Relaxed structures: Ni2Mo3O8

In Ni2Mo3O8, one Mo atom in 6 was replaced by Nb or Sb. All runs used one cell of 26 atoms, in which the atoms and the lattice relaxed.

Ni2Mo3O8 (P63mc), spin-polarized, relaxed in r2SCAN:
{"group": "P6_3mc", "cell": {"a": 5.725, "c": 9.915}, "sites": [["Mo", "6c", 0.1456, 0.2912, 0.6992], ["Ni", "2b", "1/3", "2/3", 0.436], ["Ni", "2b", "1/3", "2/3", 0.9973], ["O", "2a", 0, 0, 0.0573], ["O", "2b", "1/3", "2/3", 0.8014], ["O", "6c", 0.0213, 0.5106, 0.5819], ["O", "6c", 0.1695, 0.3391, 0.3158]]}

Nb substituting for Mo in Ni2Mo3O8 (P63mc), 1 in 6, spin-polarized, relaxed in r2SCAN (doubtful: the cells may differ in a second way, such as a distortion that only some of them made, so their differences needn't come from the stated change):
26
Lattice="5.8133 -0.0595 0.0366 -2.9582 5.006 -0.0382 0.0585 -0.0367 9.9511" pbc="T T T"
Ni 0.047 3.271 0.273
O -2.937 4.992 0.502
O 2.906 0.106 0.807
O 1.645 2.346 0.763
O 4.218 2.375 0.808
Mo 1.279 0.704 1.953
Mo 4.55 0.669 1.958
Mo 2.884 3.485 1.953
O 2.907 1.619 2.964
O -0.008 1.686 3.074
O 1.389 4.108 3.073
O -1.478 4.15 3.083
Ni -0.025 3.309 4.238
Ni 2.952 1.588 4.906
O 1.383 2.493 5.64
O -1.357 2.522 5.679
O -0.012 4.854 5.681
O 2.888 4.921 5.986
Mo 0.057 1.782 6.998
Mo 1.336 3.997 7
Nb -1.424 4.116 6.995
O 4.374 0.767 7.986
O 1.485 0.856 8.002
O 2.852 3.223 8
O -0.105 3.352 8.369
Ni 2.976 1.575 9.202

Nb substituting for Mo in Ni2Mo3O8 (P63mc), 1 in 6, spin-polarized, relaxed in PBEsol (doubtful: the cells may differ in a second way, such as a distortion that only some of them made, so their differences needn't come from the stated change):
26
Lattice="5.7784 -0.0445 0.0171 -2.9278 4.9822 -0.0176 0.0258 -0.0158 9.8021" pbc="T T T"
Ni 0.006 3.287 0.258
O -2.921 4.976 0.519
O 1.591 2.371 0.747
O 2.888 0.136 0.77
O 4.176 2.366 0.771
Mo 1.271 0.717 1.935
Mo 4.509 0.686 1.936
Mo 2.863 3.476 1.935
O 2.889 1.622 2.947
O -0.009 1.69 3.058
O -1.452 4.128 3.064
O 1.381 4.098 3.058
Ni -0.023 3.302 4.17
Ni 2.938 1.591 4.857
O 1.371 2.497 5.549
O -1.338 2.516 5.598
O 0 4.833 5.598
O 5.758 -0.036 5.86
Mo 0.05 1.774 6.9
Mo 1.337 4.003 6.899
Nb -1.463 4.133 6.873
O 4.334 0.787 7.862
O 1.497 0.881 7.879
O 2.834 3.196 7.88
O -0.117 3.357 8.216
Ni 2.929 1.598 9.075

Nb substituting for Mo in Ni2Mo3O8 (P63mc), 1 in 6, spin-polarized, relaxed in HSE06 (doubtful: the cells may differ in a second way, such as a distortion that only some of them made, so their differences needn't come from the stated change):
26
Lattice="5.7794 -0.0527 0.0682 -2.9352 4.9852 -0.0716 0.1112 -0.0707 10.0647" pbc="T T T"
Ni 0.069 3.249 0.202
O -2.873 4.947 0.511
O 1.652 2.33 0.827
O 2.928 0.091 0.863
O 4.233 2.347 0.862
Mo 1.301 0.681 1.991
Mo 4.56 0.652 2.01
Mo 2.905 3.463 1.988
O 2.919 1.603 3.005
O 0.02 1.652 3.094
O -1.45 4.127 3.083
O 1.426 4.09 3.091
Ni -0.001 3.287 4.286
Ni 2.967 1.563 4.969
O -1.314 2.504 5.736
O 1.396 2.471 5.726
O 0.013 4.811 5.735
O 5.835 -0.094 6.137
Nb -1.401 4.089 7.039
Mo 0.078 1.769 7.067
Mo 1.342 3.966 7.064
O 4.38 0.749 8.079
O 1.497 0.844 8.064
O 2.852 3.196 8.061
O -0.115 3.342 8.419
Ni 2.992 1.552 9.326

Sb substituting for Mo in Ni2Mo3O8 (P63mc), 1 in 6, spin-polarized, relaxed in r2SCAN:
26
Lattice="5.9761 -0.1605 -0.0976 -3.1271 5.0952 0.0976 -0.1408 0.0813 9.6007" pbc="T T T"
Ni -0.079 3.335 0.202
O 5.914 -0.125 0.409
O 2.919 0.063 0.741
O 1.582 2.376 0.698
O 4.254 2.375 0.741
Mo 4.656 0.602 1.832
Mo 1.265 0.712 1.88
Mo 2.865 3.483 1.88
O 2.978 1.57 2.878
O -0.023 1.699 3.03
O 1.366 4.105 3.03
O -1.628 4.23 3.102
Ni -0.13 3.365 4.161
Ni 2.674 1.746 4.793
O -1.549 2.611 5.545
O -0.187 4.97 5.545
O 1.122 2.642 5.605
O -3.072 5.063 5.626
Sb -1.654 4.245 6.731
Mo -0.245 1.536 6.808
Mo 1.396 4.379 6.808
O 1.367 0.846 7.679
O 2.8 3.328 7.679
O 4.249 0.837 7.837
O -0.232 3.424 7.859
Ni 2.787 1.681 8.9

Sb substituting for Mo in Ni2Mo3O8 (P63mc), 1 in 6, spin-polarized, relaxed in PBEsol:
26
Lattice="5.9469 -0.1557 -0.1311 -3.1082 5.0723 0.1311 -0.194 0.112 9.5408" pbc="T T T"
Ni -0.062 3.314 0.263
O 5.877 -0.115 0.376
O 2.887 0.065 0.717
O 1.575 2.369 0.661
O 4.226 2.384 0.717
Mo 4.619 0.611 1.789
Mo 1.261 0.719 1.865
Mo 2.846 3.465 1.865
O 2.97 1.563 2.827
O -0.029 1.702 3.019
O 1.35 4.09 3.019
O -1.611 4.208 3.114
Ni -0.123 3.349 4.12
Ni 2.615 1.768 4.699
O -1.561 2.575 5.51
O -0.172 4.981 5.51
O 1.097 2.644 5.588
O -3.152 5.098 5.636
Sb -1.664 4.239 6.679
Mo -0.274 1.573 6.79
Mo 1.34 4.368 6.79
O 1.271 0.911 7.651
O 4.157 0.877 7.748
O 2.685 3.361 7.651
O -0.218 3.404 7.847
Ni 2.727 1.703 8.851

Sb substituting for Mo in Ni2Mo3O8 (P63mc), 1 in 6, spin-polarized, relaxed in HSE06:
26
Lattice="5.9509 -0.1524 -0.0898 -3.1074 5.0774 0.0898 -0.1265 0.073 9.6833" pbc="T T T"
Ni -0.086 3.333 0.176
O 5.894 -0.12 0.443
O 1.58 2.371 0.734
O 2.914 0.069 0.767
O 4.241 2.367 0.767
Mo 4.646 0.601 1.853
Mo 1.258 0.708 1.899
Mo 2.859 3.482 1.899
O 2.963 1.573 2.894
O -0.016 1.681 3.035
O 1.379 4.098 3.035
O -1.627 4.222 3.103
Ni -0.12 3.352 4.215
Ni 2.681 1.735 4.836
O -1.533 2.61 5.605
O -0.183 4.948 5.605
O 1.128 2.632 5.662
O -3.034 5.035 5.68
Sb -1.634 4.227 6.791
Mo -0.234 1.522 6.854
Mo 1.408 4.367 6.854
O 1.372 0.827 7.737
O 2.813 3.323 7.737
O 4.258 0.825 7.893
O -0.223 3.412 7.91
Ni 2.787 1.674 8.977
